Relaxed structures: Sc2RuZn2

In Sc2RuZn2, every Sc atom was replaced by Y or Zr. Each began in the structure of Sc2RuZn2, and the atoms and the lattice relaxed within its symmetry.

Sc2RuZn2 (I4/mmm), relaxed in BEEF-vdW (VASP):
{"group": "I4/mmm", "cell": {"a": 3.273, "c": 16.327}, "sites": [["Ru", "2a", 0, 0, 0], ["Sc", "4e", 0, 0, 0.4067], ["Zn", "4e", 0, 0, 0.2082]]}

Y2RuZn2 (I4/mmm), relaxed in PBEsol (our DFT code):
{"group": "I4/mmm", "cell": {"a": 3.36, "c": 17.221}, "sites": [["Ru", "2a", 0, 0, 0], ["Y", "4e", 0, 0, 0.4049], ["Zn", "4e", 0, 0, 0.2163]]}

Y2RuZn2 (I4/mmm), relaxed in BEEF-vdW (VASP):
{"group": "I4/mmm", "cell": {"a": 3.443, "c": 17.416}, "sites": [["Ru", "2a", 0, 0, 0], ["Y", "4e", 0, 0, 0.405], ["Zn", "4e", 0, 0, 0.2136]]}

Zr2RuZn2 (I4/mmm), relaxed in PBEsol (our DFT code):
{"group": "I4/mmm", "cell": {"a": 3.109, "c": 17.546}, "sites": [["Ru", "2a", 0, 0, 0], ["Zn", "4e", 0, 0, 0.2103], ["Zr", "4e", 0, 0, 0.4044]]}

Zr2RuZn2 (I4/mmm), relaxed in BEEF-vdW (VASP):
{"group": "I4/mmm", "cell": {"a": 3.166, "c": 17.9}, "sites": [["Ru", "2a", 0, 0, 0], ["Zn", "4e", 0, 0, 0.2081], ["Zr", "4e", 0, 0, 0.4052]]}

Y2RuZn2 (I4/mmm), held on the lattice of Sc2RuZn2, relaxed in r2SCAN (our DFT code):
{"group": "I4/mmm", "cell": {"a": 3.233, "c": 16.2}, "sites": [["Ru", "2a", 0, 0, 0], ["Y", "4e", 0, 0, 0.4015], ["Zn", "4e", 0, 0, 0.2156]]}

Y2RuZn2 (I4/mmm), held on the lattice of Sc2RuZn2, relaxed in PBEsol (our DFT code):
{"group": "I4/mmm", "cell": {"a": 3.208, "c": 16.054}, "sites": [["Ru", "2a", 0, 0, 0], ["Y", "4e", 0, 0, 0.4013], ["Zn", "4e", 0, 0, 0.2153]]}

Y2RuZn2 (I4/mmm), held on the lattice of Sc2RuZn2, relaxed in BEEF-vdW (VASP):
{"group": "I4/mmm", "cell": {"a": 3.273, "c": 16.328}, "sites": [["Ru", "2a", 0, 0, 0], ["Y", "4e", 0, 0, 0.4016], ["Zn", "4e", 0, 0, 0.2136]]}
